Relaxed structures from a DFT study of Ti on Si's site at the C core of the basal 30° Shockley partial in SiC (P63mc)

They can include metastable forms and reference structures, such as a clean host or a free molecule. Learned potentials proposed many of the starting structures, and made any amorphous part.

The defect in the dipole's cell (C448Si447Ti, charge +2), relaxed in r2SCAN:
896
Lattice="19.1785 -20.1684 -0.681 18.2296 20.1684 0.7312 0 0 12.3107" pbc="T T T"
C 20.711 -0.314 0.033
Si 17.154 0.311 0.045
Si 20.815 -2.203 0.148
C 15.405 -0.331 0.099
Si 11.909 0.251 0.064
C 17.265 -17.957 0.176
Si 20.83 -17.332 0.185
C 20.882 -15.442 0.242
C 20.897 -5.354 0.25
Si 19.104 -4.731 0.236
C 19.055 -2.835 0.169
C 24.432 -2.803 0.201
Si 15.495 -2.22 0.2
Si 26.203 -2.151 0.219
C 15.55 -15.433 0.276
Si 19.112 -14.807 0.253
C 19.138 -12.913 0.287
C 24.497 -12.925 0.312
Si 15.586 -12.284 0.321
Si 20.924 -12.29 0.289
C 15.592 -10.402 0.324
C 20.931 -10.398 0.303
Si 17.37 -9.77 0.302
Si 22.713 -9.766 0.325
C 17.363 -7.878 0.287
C 22.706 -7.862 0.321
Si 15.583 -7.26 0.3
Si 20.917 -7.247 0.288
C 15.565 -5.376 0.275
Si 13.784 -4.756 0.313
Si 24.47 -4.705 0.287
C 13.747 -2.865 0.278
Si 10.252 -2.309 0.333
C 13.804 -12.901 0.361
C 10.257 -10.389 0.427
C 26.286 -10.402 0.386
Si 12.037 -9.77 0.375
C 12.033 -7.891 0.357
Si 10.253 -7.282 0.417
Si 26.284 -7.221 0.394
C 10.25 -5.412 0.42
C 26.279 -5.303 0.364
Si 28.071 -9.773 0.451
C 28.066 -7.856 0.474
Si 8.48 -4.782 0.491
Si 29.895 -4.705 0.533
C 8.489 -2.903 0.527
C 31.671 -5.348 0.587
C 29.934 -2.797 0.583
Si 4.995 -2.222 0.641
Si 8.659 0.244 0.565
C 3.215 -2.845 0.656
Si 31.753 -2.194 0.671
C 5.067 -0.329 0.737
C 31.873 -0.295 0.81
Si 3.32 0.312 0.765
Si 35.418 0.322 0.818
Si 30.149 0.355 0.881
C 3.416 2.202 0.863
Si 7.036 2.797 0.922
Si 33.744 2.85 0.946
C 8.819 2.116 1.017
C 30.201 2.248 1.01
C 7.082 4.691 0.994
Si 5.297 5.34 0.96
Si 7.109 7.86 1.04
Si 28.486 2.984 1.141
Si 10.707 5.307 1.135
Si 32.022 5.383 1.062
C 10.698 7.222 1.133
C 28.49 4.831 1.163
Si 26.709 5.431 1.247
C 26.708 7.301 1.236
Si 12.477 7.856 1.213
Si 28.487 7.912 1.173
C 12.467 9.757 1.218
Si 24.925 10.404 1.229
C 24.928 12.282 1.222
Si 12.473 12.92 1.244
C 25.002 2.255 1.335
C 12.509 4.685 1.276
C 23.184 4.755 1.334
Si 16.081 5.35 1.341
C 16.055 7.247 1.291
C 21.385 7.266 1.317
Si 17.829 7.878 1.311
Si 23.152 7.902 1.291
C 17.819 9.766 1.295
C 23.15 9.778 1.268
Si 14.25 10.39 1.263
Si 19.596 10.401 1.294
C 14.253 12.293 1.279
C 19.602 12.293 1.298
Si 17.827 12.915 1.305
Si 23.157 12.91 1.268
C 17.849 14.806 1.332
C 23.172 14.791 1.296
Si 16.08 15.437 1.329
Si 21.408 15.431 1.331
C 19.716 2.215 1.446
Si 12.579 2.783 1.393
Si 17.925 2.838 1.444
Si 23.221 2.872 1.39
C 17.871 4.726 1.371
Si 21.402 5.377 1.354
C 16.126 17.335 1.384
Si 17.92 17.963 1.404
Si 25.071 0.361 1.474
C 14.387 2.191 1.459
C 17.994 19.859 1.479
C 18.07 -0.322 1.593
C 23.352 -0.298 1.558
Si 14.47 0.299 1.618
Si 19.813 0.321 1.557
C 19.924 -17.96 1.708
Si 18.165 -17.328 1.726
C 16.399 -2.847 1.74
C 21.733 -2.823 1.708
Si 18.153 -2.211 1.697
Si 23.499 -2.188 1.706
C 12.681 -0.361 1.709
C 18.211 -15.439 1.785
Si 16.448 -14.802 1.816
Si 21.789 -14.815 1.791
C 21.816 -12.916 1.825
Si 18.252 -12.288 1.831
Si 23.604 -12.295 1.849
C 18.259 -10.401 1.839
Si 20.038 -9.768 1.839
C 14.695 -7.88 1.848
C 20.031 -7.871 1.828
Si 18.248 -7.253 1.82
C 18.228 -5.364 1.787
C 23.582 -5.336 1.827
Si 16.442 -4.74 1.797
Si 21.781 -4.722 1.783
C 27.206 -2.721 1.827
Si 12.836 -2.239 1.813
C 16.469 -12.912 1.851
Si 12.925 -12.269 1.912
C 12.927 -10.396 1.905
C 23.608 -10.396 1.87
Si 14.703 -9.768 1.866
Si 25.392 -9.764 1.915
C 25.387 -7.849 1.922
Si 12.914 -7.264 1.884
Si 23.596 -7.236 1.865
C 12.895 -5.378 1.869
Si 11.114 -4.755 1.942
Si 27.191 -4.666 1.907
C 11.07 -2.829 1.947
Si 9.364 -9.771 1.976
C 9.362 -7.898 1.961
Si 7.589 -7.273 2.02
Si 28.966 -7.232 2.03
C 7.597 -5.399 2.04
C 28.975 -5.319 2.042
Si 5.837 -4.749 2.099
Si 32.582 -4.727 2.148
Si 7.665 -2.258 2.107
Si 29.051 -2.169 2.124
C 5.875 -2.856 2.154
C 32.629 -2.825 2.208
Si 2.344 -2.209 2.205
C 7.826 -0.364 2.18
Si 34.433 -2.203 2.25
C 2.412 -0.314 2.281
C 34.52 -0.307 2.345
Si 0.661 0.319 2.303
Si 6.021 0.29 2.264
C 29.28 -0.293 2.418
Si 32.775 0.332 2.373
Si 27.647 0.555 2.362
C 6.116 2.177 2.432
Si 4.336 2.82 2.419
C 32.847 2.22 2.478
Si 31.107 2.873 2.546
C 4.389 4.713 2.482
Si 9.798 2.738 2.618
C 9.796 4.652 2.632
C 31.126 4.754 2.607
Si 8.001 5.31 2.557
C 8.009 7.223 2.583
C 27.626 2.373 2.707
Si 29.376 5.429 2.69
C 29.376 7.298 2.705
Si 9.795 7.851 2.656
C 9.787 9.758 2.681
Si 11.57 10.39 2.746
Si 25.855 2.933 2.834
C 25.83 4.795 2.807
Si 13.403 5.332 2.813
C 13.38 7.234 2.768
C 24.044 7.284 2.827
Si 15.157 7.867 2.818
Si 25.816 7.91 2.781
C 15.145 9.761 2.809
C 20.486 9.772 2.832
C 25.816 9.779 2.761
Si 16.926 10.395 2.831
Si 22.261 10.405 2.812
C 11.569 12.301 2.769
C 16.931 12.292 2.84
C 22.266 12.291 2.81
Si 15.153 12.914 2.827
Si 20.494 12.916 2.837
C 11.624 2.135 2.913
C 15.201 4.716 2.884
C 20.532 4.736 2.906
Si 18.746 5.363 2.902
Si 24.052 5.405 2.854
C 18.723 7.256 2.858
Si 20.493 7.888 2.853
C 15.176 14.809 2.854
C 20.514 14.802 2.864
Si 18.747 15.436 2.88
C 18.789 17.33 2.934
C 26.078 -0.245 3.044
C 17.058 2.206 2.998
C 22.367 2.23 2.951
Si 15.263 2.827 2.977
Si 20.579 2.85 2.97
C 15.417 -0.336 3.148
C 20.718 -0.312 3.12
Si 17.16 0.311 3.107
Si 22.458 0.339 3.075
Si 20.819 -2.202 3.228
C 17.265 -17.958 3.256
Si 20.831 -17.333 3.26
C 20.883 -15.443 3.319
Si 19.113 -14.808 3.33
C 20.898 -5.353 3.329
Si 19.105 -4.73 3.315
C 13.749 -2.869 3.339
C 19.058 -2.833 3.25
C 24.454 -2.788 3.275
Si 15.497 -2.224 3.268
Si 26.237 -2.135 3.296
Si 11.801 0.254 3.303
C 15.55 -15.434 3.354
C 13.805 -12.902 3.439
C 19.138 -12.913 3.364
C 24.498 -12.924 3.389
Si 15.587 -12.284 3.398
Si 20.925 -12.29 3.366
C 15.592 -10.403 3.399
C 20.931 -10.398 3.38
Si 17.37 -9.771 3.379
Si 22.713 -9.766 3.402
C 12.033 -7.892 3.434
C 17.363 -7.879 3.363
C 22.706 -7.862 3.399
Si 15.583 -7.26 3.378
Si 20.918 -7.246 3.366
C 15.566 -5.376 3.35
C 26.283 -5.301 3.438
Si 13.785 -4.758 3.387
Si 24.479 -4.698 3.362
C 10.257 -10.39 3.506
C 26.287 -10.405 3.462
Si 12.037 -9.771 3.451
Si 28.07 -9.773 3.529
Si 10.253 -7.284 3.485
Si 26.285 -7.22 3.47
C 10.248 -5.415 3.49
C 28.067 -7.856 3.552
Si 8.476 -4.789 3.58
Si 29.896 -4.713 3.612
C 8.475 -2.916 3.637
Si 10.231 -2.315 3.594
C 31.672 -5.352 3.665
C 3.216 -2.844 3.727
C 29.938 -2.81 3.668
Si 4.997 -2.221 3.709
Si 31.756 -2.196 3.753
C 5.077 -0.327 3.778
Si 3.324 0.311 3.821
Si 8.597 0.265 3.827
C 31.877 -0.297 3.903
Si 35.421 0.321 3.9
Si 30.153 0.36 3.938
C 3.42 2.201 3.936
Si 7.035 2.802 4.009
Si 33.745 2.85 4.024
Si 5.298 5.341 4.037
C 8.817 2.141 4.074
C 30.219 2.242 4.092
C 7.081 4.695 4.071
Si 32.023 5.382 4.139
Si 7.111 7.857 4.117
C 10.222 -0.506 4.156
Si 28.508 2.951 4.206
C 28.488 4.805 4.247
Si 10.703 5.299 4.204
C 10.693 7.213 4.204
C 12.508 4.69 4.342
Si 26.712 5.424 4.324
C 26.71 7.295 4.315
Si 12.475 7.852 4.289
Si 28.487 7.911 4.253
C 12.466 9.754 4.295
C 23.15 9.777 4.346
Si 14.25 10.388 4.341
Si 24.926 10.404 4.306
C 24.929 12.282 4.298
Si 12.474 12.917 4.322
Si 23.157 12.911 4.343
C 25.008 2.27 4.408
Si 12.545 2.797 4.444
C 23.186 4.756 4.411
Si 16.08 5.351 4.42
Si 21.403 5.379 4.431
C 16.056 7.247 4.37
C 21.386 7.267 4.394
Si 17.829 7.878 4.389
Si 23.153 7.901 4.367
C 17.819 9.767 4.373
Si 19.596 10.401 4.372
C 14.253 12.291 4.357
C 19.602 12.293 4.376
Si 17.827 12.915 4.383
C 17.85 14.805 4.411
C 23.172 14.793 4.368
Si 16.08 15.436 4.408
Si 21.408 15.432 4.406
Si 25.118 0.396 4.526
C 14.368 2.192 4.512
C 19.716 2.215 4.526
Si 17.924 2.837 4.525
Si 23.22 2.877 4.465
C 17.871 4.726 4.45
C 16.126 17.334 4.464
Si 17.92 17.963 4.483
C 23.4 -0.292 4.636
Si 19.807 0.321 4.637
C 17.995 19.858 4.561
C 18.055 -0.32 4.674
Si 14.543 0.298 4.676
C 19.925 -17.961 4.784
Si 18.166 -17.328 4.804
C 16.39 -2.843 4.819
C 21.746 -2.818 4.784
Si 18.148 -2.21 4.776
Si 23.516 -2.186 4.781
C 12.853 -0.366 4.76
C 18.212 -15.44 4.863
Si 16.448 -14.802 4.894
Si 21.787 -14.812 4.869
C 16.469 -12.911 4.928
C 21.815 -12.914 4.903
Si 18.252 -12.288 4.909
Si 23.605 -12.296 4.927
C 18.258 -10.401 4.917
C 23.609 -10.397 4.947
Si 14.708 -9.775 4.944
Si 20.038 -9.768 4.916
C 14.705 -7.894 4.926
C 20.03 -7.871 4.906
Si 18.246 -7.253 4.897
Si 23.598 -7.235 4.941
C 12.929 -5.419 4.946
C 18.225 -5.363 4.864
C 23.586 -5.333 4.901
Si 16.438 -4.738 4.876
Si 21.785 -4.719 4.86
C 27.199 -2.733 4.91
Si 12.876 -2.261 4.885
Si 12.925 -12.271 4.99
C 12.927 -10.398 4.983
Si 25.393 -9.766 4.992
C 9.365 -7.891 5.039
C 25.388 -7.85 4.998
Si 12.93 -7.285 4.962
Si 11.155 -4.836 5.016
Si 27.188 -4.675 4.984
C 11.17 -3.008 5.018
Si 9.365 -9.767 5.053
Si 7.587 -7.276 5.099
Si 28.966 -7.235 5.108
C 7.589 -5.406 5.12
C 28.973 -5.323 5.121
Si 5.827 -4.756 5.177
Si 32.582 -4.729 5.226
C 5.841 -2.87 5.233
Si 7.601 -2.252 5.188
Si 29.028 -2.186 5.187
C 32.629 -2.828 5.289
Si 2.351 -2.21 5.282
Si 34.433 -2.204 5.33
C 7.611 -0.358 5.276
C 2.429 -0.314 5.356
C 29.18 -0.278 5.427
C 34.518 -0.308 5.428
Si 0.67 0.317 5.38
Si 5.924 0.302 5.353
Si 32.775 0.333 5.45
C 6.095 2.187 5.508
Si 4.327 2.83 5.497
C 32.849 2.22 5.56
Si 31.114 2.875 5.623
C 4.384 4.72 5.559
Si 8.002 5.307 5.634
Si 27.622 0.541 5.746
Si 9.8 2.739 5.678
C 9.797 4.652 5.705
C 31.127 4.753 5.686
C 8.008 7.22 5.662
Si 9.793 7.845 5.733
C 27.604 2.336 5.776
Si 29.375 5.42 5.766
C 13.376 7.229 5.846
C 29.375 7.29 5.783
C 9.787 9.754 5.758
C 25.817 9.779 5.838
Si 11.57 10.388 5.824
C 11.569 12.3 5.847
C 10.243 -0.516 5.895
Si 25.83 2.937 5.92
C 25.829 4.793 5.887
Si 13.395 5.326 5.892
Si 24.049 5.406 5.933
C 18.725 7.257 5.935
C 24.045 7.284 5.905
Si 15.155 7.866 5.895
Si 20.494 7.889 5.93
Si 25.817 7.909 5.859
C 15.144 9.76 5.887
C 20.487 9.772 5.91
Si 16.925 10.394 5.908
Si 22.261 10.406 5.889
C 16.93 12.291 5.918
C 22.268 12.292 5.887
Si 15.153 12.913 5.905
Si 20.495 12.916 5.914
C 15.176 14.807 5.932
C 20.515 14.803 5.941
C 11.639 2.155 5.972
C 22.37 2.231 6.026
Si 15.238 2.824 6.048
Si 20.581 2.851 6.046
C 15.194 4.714 5.961
C 20.534 4.737 5.983
Si 18.748 5.364 5.979
Si 18.748 15.436 5.958
C 18.793 17.331 6.012
Si 22.47 0.341 6.148
C 17.042 2.206 6.074
C 20.728 -0.311 6.189
C 26.07 -0.263 6.17
Si 11.868 0.265 6.208
Si 17.151 0.312 6.201
C 17.266 -17.957 6.335
Si 20.827 -17.332 6.337
C 19.061 -2.833 6.324
Si 20.824 -2.201 6.303
C 15.402 -0.33 6.255
C 15.551 -15.434 6.433
C 20.882 -15.442 6.396
Si 19.112 -14.807 6.407
C 19.138 -12.913 6.442
Si 20.925 -12.29 6.443
C 17.362 -7.879 6.442
Si 20.918 -7.246 6.443
C 15.564 -5.376 6.431
C 20.9 -5.352 6.404
Si 19.107 -4.73 6.391
Si 24.477 -4.703 6.441
C 13.745 -2.863 6.434
C 24.452 -2.792 6.357
Si 15.494 -2.219 6.356
Si 26.235 -2.169 6.391
C 13.805 -12.903 6.517
C 24.5 -12.928 6.467
Si 15.587 -12.284 6.477
C 15.592 -10.403 6.479
C 20.931 -10.398 6.457
C 26.287 -10.405 6.54
Si 12.037 -9.772 6.53
Si 17.369 -9.771 6.457
Si 22.713 -9.765 6.479
C 12.033 -7.893 6.512
C 22.706 -7.861 6.475
Si 15.582 -7.26 6.456
Si 26.284 -7.223 6.548
C 26.282 -5.305 6.517
Si 13.783 -4.755 6.469
Si 10.248 -2.319 6.488
C 10.256 -10.391 6.583
Si 28.07 -9.774 6.606
C 28.066 -7.857 6.63
Si 10.253 -7.284 6.572
C 10.25 -5.414 6.575
Si 8.478 -4.786 6.645
C 31.668 -5.348 6.743
Si 29.891 -4.71 6.688
C 8.485 -2.911 6.679
C 29.925 -2.796 6.74
Si 8.659 0.242 6.73
C 3.214 -2.846 6.811
Si 4.993 -2.224 6.794
Si 31.746 -2.199 6.827
C 5.063 -0.331 6.886
Si 3.317 0.312 6.918
C 31.843 -0.297 6.967
Si 35.419 0.322 6.978
Si 30.129 0.377 7.021
C 3.41 2.202 7.011
C 8.837 2.109 7.118
Si 7.037 2.784 7.079
Si 33.745 2.85 7.104
C 7.086 4.683 7.147
Si 5.3 5.336 7.114
C 30.208 2.246 7.166
Si 32.023 5.382 7.218
Si 7.111 7.856 7.195
Si 28.5 2.947 7.302
C 28.478 4.795 7.322
Si 10.696 5.293 7.283
C 10.69 7.21 7.282
Si 28.486 7.91 7.329
C 12.498 4.684 7.427
Si 26.705 5.424 7.406
C 16.055 7.247 7.446
C 26.709 7.294 7.393
Si 12.473 7.85 7.367
Si 23.152 7.902 7.446
C 12.464 9.753 7.373
C 23.15 9.777 7.423
Si 14.248 10.388 7.418
Si 19.596 10.401 7.449
Si 24.925 10.403 7.384
C 14.251 12.292 7.434
C 24.928 12.281 7.377
Si 12.472 12.918 7.399
Si 23.157 12.91 7.422
C 23.171 14.79 7.45
C 25.001 2.268 7.493
Si 12.521 2.788 7.529
Si 23.212 2.878 7.546
C 17.871 4.727 7.525
C 23.185 4.757 7.49
Si 16.08 5.351 7.494
Si 21.401 5.379 7.509
C 21.386 7.267 7.472
Si 17.829 7.878 7.466
C 17.818 9.767 7.45
C 19.602 12.293 7.453
Si 17.827 12.915 7.461
C 17.849 14.805 7.488
Si 16.08 15.436 7.485
Si 21.407 15.431 7.486
C 16.126 17.333 7.543
Si 25.094 0.394 7.646
C 14.342 2.19 7.595
C 19.715 2.216 7.598
Si 17.923 2.839 7.595
Si 17.92 17.963 7.561
C 17.995 19.858 7.638
C 18.069 -0.322 7.743
C 23.384 -0.294 7.715
Si 19.812 0.322 7.707
Si 14.455 0.298 7.766
C 19.924 -17.959 7.863
Si 18.166 -17.326 7.882
C 18.212 -15.439 7.94
Si 21.789 -14.814 7.946
C 18.228 -5.365 7.94
Si 21.783 -4.721 7.938
C 16.4 -2.847 7.893
C 21.742 -2.82 7.862
Si 18.154 -2.211 7.85
Si 23.509 -2.189 7.863
C 12.665 -0.35 7.855
Si 16.449 -14.801 7.972
C 16.469 -12.911 8.006
C 21.815 -12.915 7.98
Si 18.252 -12.288 7.986
Si 23.604 -12.296 8.003
C 18.259 -10.401 7.994
C 23.608 -10.397 8.024
Si 14.703 -9.769 8.021
Si 20.039 -9.768 7.994
C 14.694 -7.881 8.003
C 20.031 -7.871 7.982
Si 12.913 -7.265 8.039
Si 18.248 -7.253 7.974
Si 23.597 -7.236 8.019
C 12.894 -5.38 8.023
C 23.584 -5.334 7.98
Si 16.442 -4.74 7.952
C 27.192 -2.742 7.994
Si 12.829 -2.234 7.965
Si 12.924 -12.272 8.066
C 12.926 -10.399 8.061
Si 9.364 -9.771 8.13
Si 25.392 -9.765 8.069
C 9.362 -7.898 8.117
C 25.387 -7.85 8.076
Si 11.113 -4.757 8.097
Si 27.185 -4.682 8.066
C 11.067 -2.832 8.103
Si 7.588 -7.274 8.175
Si 28.965 -7.234 8.186
C 7.596 -5.401 8.195
C 28.972 -5.319 8.199
Si 5.835 -4.752 8.254
Si 32.58 -4.726 8.304
C 5.868 -2.862 8.308
Si 7.657 -2.27 8.256
Si 29.017 -2.187 8.271
C 7.807 -0.389 8.32
C 32.622 -2.823 8.364
Si 2.345 -2.209 8.361
Si 34.429 -2.203 8.406
C 2.412 -0.315 8.436
Si 6.011 0.283 8.413
C 29.149 -0.273 8.503
C 34.504 -0.306 8.501
Si 0.663 0.319 8.458
Si 32.755 0.335 8.529
C 6.088 2.172 8.57
C 32.841 2.22 8.636
Si 4.324 2.819 8.565
C 4.386 4.713 8.635
Si 31.106 2.876 8.71
Si 7.995 5.305 8.714
C 8.007 7.22 8.74
Si 9.753 2.714 8.754
C 9.786 4.638 8.785
C 31.123 4.753 8.762
Si 29.371 5.419 8.847
Si 9.792 7.848 8.808
C 9.786 9.755 8.835
Si 27.604 0.542 8.912
C 27.593 2.336 8.866
C 13.378 7.23 8.922
C 29.373 7.29 8.856
Si 25.815 7.91 8.937
C 25.815 9.778 8.915
Si 11.569 10.388 8.902
C 11.568 12.3 8.924
Si 25.821 2.937 9.011
C 15.196 4.713 9.034
C 25.825 4.793 8.967
Si 13.398 5.328 8.966
Si 24.046 5.406 9.013
C 18.723 7.256 9.013
C 24.044 7.284 8.983
Si 15.156 7.866 8.972
Si 20.492 7.888 9.008
C 15.144 9.76 8.964
C 20.486 9.772 8.988
Si 16.925 10.395 8.986
Si 22.261 10.405 8.966
C 16.93 12.292 8.995
C 22.266 12.291 8.965
Si 15.152 12.914 8.982
Si 20.494 12.916 8.992
C 15.174 14.809 9.009
C 20.514 14.801 9.02
Si 18.747 15.435 9.036
C 11.596 2.133 9.085
C 17.05 2.205 9.142
C 22.361 2.231 9.103
Si 15.251 2.824 9.115
Si 20.575 2.851 9.123
C 20.531 4.737 9.06
Si 18.745 5.364 9.056
C 18.79 17.329 9.09
C 26.04 -0.267 9.241
Si 22.448 0.339 9.228
C 15.412 -0.337 9.295
C 20.711 -0.312 9.263
Si 17.156 0.31 9.255
C 17.264 -17.956 9.41
Si 20.831 -17.332 9.415
C 19.056 -2.834 9.403
C 24.445 -2.795 9.437
Si 15.495 -2.225 9.418
Si 20.817 -2.202 9.381
C 15.55 -15.433 9.509
C 20.883 -15.442 9.474
Si 19.113 -14.807 9.485
C 19.138 -12.913 9.52
C 24.495 -12.923 9.544
Si 20.924 -12.29 9.521
C 20.931 -10.398 9.535
Si 17.37 -9.771 9.534
C 17.363 -7.879 9.518
Si 15.583 -7.261 9.533
Si 20.918 -7.247 9.52
C 15.565 -5.377 9.504
C 20.898 -5.354 9.482
Si 13.784 -4.759 9.539
Si 19.105 -4.73 9.469
Si 24.474 -4.704 9.521
C 13.747 -2.871 9.487
Si 26.226 -2.167 9.476
Si 11.793 0.248 9.458
C 13.805 -12.902 9.593
Si 15.587 -12.284 9.553
C 15.592 -10.402 9.554
C 26.286 -10.402 9.617
Si 12.037 -9.771 9.606
Si 22.713 -9.766 9.557
C 12.033 -7.892 9.589
C 22.706 -7.863 9.553
Si 10.253 -7.284 9.64
Si 26.283 -7.224 9.627
C 10.248 -5.415 9.646
C 26.279 -5.307 9.597
C 10.256 -10.389 9.66
Si 28.07 -9.774 9.684
C 28.066 -7.857 9.708
Si 8.475 -4.79 9.735
Si 10.227 -2.315 9.749
C 31.666 -5.345 9.821
Si 29.889 -4.704 9.769
C 8.472 -2.918 9.791
C 29.919 -2.787 9.821
C 3.215 -2.845 9.883
Si 4.996 -2.224 9.865
Si 31.739 -2.194 9.906
C 5.074 -0.329 9.934
C 31.827 -0.292 10.046
Si 8.565 0.235 9.953
Si 3.323 0.311 9.977
Si 35.417 0.323 10.052
Si 30.1 0.381 10.142
C 8.707 2.081 10.125
C 3.417 2.201 10.09
Si 6.995 2.792 10.144
C 30.196 2.253 10.247
Si 33.743 2.851 10.18
C 7.074 4.691 10.226
Si 5.295 5.342 10.192
C 10.211 -0.501 10.307
Si 32.022 5.383 10.296
Si 7.107 7.86 10.272
Si 28.479 2.952 10.403
C 28.479 4.805 10.397
Si 10.701 5.301 10.356
C 10.694 7.218 10.353
Si 12.476 7.852 10.443
Si 28.485 7.912 10.406
C 12.508 4.686 10.5
Si 26.705 5.428 10.486
C 16.054 7.245 10.524
C 21.385 7.267 10.549
C 26.708 7.298 10.47
Si 17.828 7.877 10.544
Si 23.151 7.903 10.524
C 12.466 9.755 10.451
C 17.818 9.766 10.528
C 23.15 9.778 10.501
Si 14.249 10.389 10.496
Si 19.596 10.401 10.527
Si 24.925 10.404 10.461
C 14.251 12.293 10.512
C 19.602 12.293 10.531
C 24.929 12.282 10.454
Si 12.471 12.92 10.477
Si 17.826 12.915 10.539
Si 23.157 12.91 10.499
C 23.171 14.791 10.524
C 24.989 2.26 10.57
Si 12.57 2.791 10.606
Si 23.211 2.875 10.624
C 17.869 4.725 10.603
C 23.181 4.757 10.568
Si 16.078 5.348 10.573
Si 21.4 5.379 10.587
C 17.849 14.805 10.566
Si 16.08 15.437 10.562
Si 21.408 15.431 10.561
C 16.126 17.334 10.618
Si 17.92 17.963 10.638
Si 25.069 0.374 10.726
C 14.385 2.187 10.658
C 19.712 2.215 10.678
Si 17.92 2.836 10.674
C 17.993 19.859 10.715
C 18.05 -0.321 10.823
C 23.351 -0.295 10.776
Si 14.545 0.292 10.826
Si 19.801 0.32 10.786
C 19.927 -17.96 10.941
C 21.734 -2.823 10.939
Si 18.146 -2.211 10.929
Si 23.497 -2.185 10.939
C 12.857 -0.38 10.905
Si 18.167 -17.328 10.959
C 18.212 -15.439 11.018
Si 16.448 -14.801 11.049
Si 21.786 -14.811 11.025
C 18.224 -5.364 11.019
Si 16.437 -4.738 11.03
Si 21.781 -4.722 11.016
C 16.388 -2.843 10.972
Si 12.879 -2.267 11.035
C 16.468 -12.911 11.083
C 21.814 -12.914 11.058
Si 12.925 -12.268 11.143
Si 18.252 -12.288 11.064
Si 23.603 -12.295 11.082
C 12.928 -10.395 11.138
C 18.258 -10.401 11.072
C 23.608 -10.396 11.103
Si 14.708 -9.774 11.099
Si 20.038 -9.768 11.071
Si 25.392 -9.765 11.148
C 14.706 -7.893 11.081
C 20.03 -7.871 11.061
Si 12.93 -7.284 11.116
Si 18.246 -7.253 11.052
Si 23.596 -7.237 11.097
C 12.928 -5.417 11.1
C 23.582 -5.338 11.057
Si 27.186 -4.675 11.145
C 27.191 -2.739 11.07
Si 9.365 -9.767 11.208
C 9.365 -7.89 11.195
C 25.387 -7.85 11.156
Si 11.153 -4.835 11.172
C 11.168 -3.004 11.173
Si 7.588 -7.275 11.255
Si 28.966 -7.232 11.263
C 7.589 -5.404 11.277
C 28.972 -5.319 11.277
Si 5.826 -4.757 11.333
Si 7.597 -2.257 11.344
Si 32.581 -4.725 11.381
C 5.838 -2.873 11.389
C 32.626 -2.823 11.437
Si 2.352 -2.209 11.438
Si 29.015 -2.159 11.363
C 7.607 -0.369 11.433
Si 34.43 -2.203 11.481
C 2.431 -0.314 11.513
Si 0.671 0.318 11.534
Si 5.922 0.299 11.51
C 29.141 -0.257 11.628
C 34.511 -0.305 11.572
Si 32.766 0.336 11.602
C 6.087 2.185 11.667
C 32.842 2.223 11.711
Si 4.324 2.83 11.654
C 4.382 4.72 11.715
Ti 9.857 2.69 11.761
Si 31.103 2.877 11.787
C 31.124 4.756 11.839
Si 7.993 5.317 11.791
C 8 7.231 11.816
C 27.586 2.376 11.938
C 9.791 4.731 11.879
Si 29.374 5.43 11.92
C 29.376 7.298 11.932
Si 9.793 7.842 11.889
C 9.787 9.754 11.913
C 10.255 -0.494 12.041
C 25.82 4.801 12.043
C 13.376 7.23 12.001
Si 25.815 7.913 12.015
C 15.144 9.76 12.042
C 25.816 9.782 11.993
Si 11.57 10.389 11.979
Si 22.261 10.406 12.045
C 11.569 12.301 12.002
C 22.267 12.292 12.043
Si 25.83 2.941 12.074
C 15.196 4.711 12.116
C 20.531 4.736 12.138
Si 13.398 5.326 12.051
Si 18.746 5.363 12.134
Si 24.046 5.409 12.09
C 18.723 7.256 12.09
C 24.042 7.287 12.061
Si 15.155 7.865 12.05
Si 20.493 7.888 12.086
C 20.486 9.772 12.065
Si 16.925 10.394 12.064
C 16.93 12.292 12.073
Si 15.152 12.914 12.06
Si 20.495 12.916 12.07
C 15.175 14.809 12.086
C 20.515 14.803 12.097
Si 18.749 15.436 12.113
C 25.947 -0.286 12.246
C 11.796 2.114 12.175
C 17.05 2.205 12.228
C 22.363 2.23 12.184
Si 15.25 2.821 12.205
Si 20.577 2.85 12.202
C 18.793 17.331 12.167
Si 22.449 0.337 12.301
Si 27.581 0.559 12.294
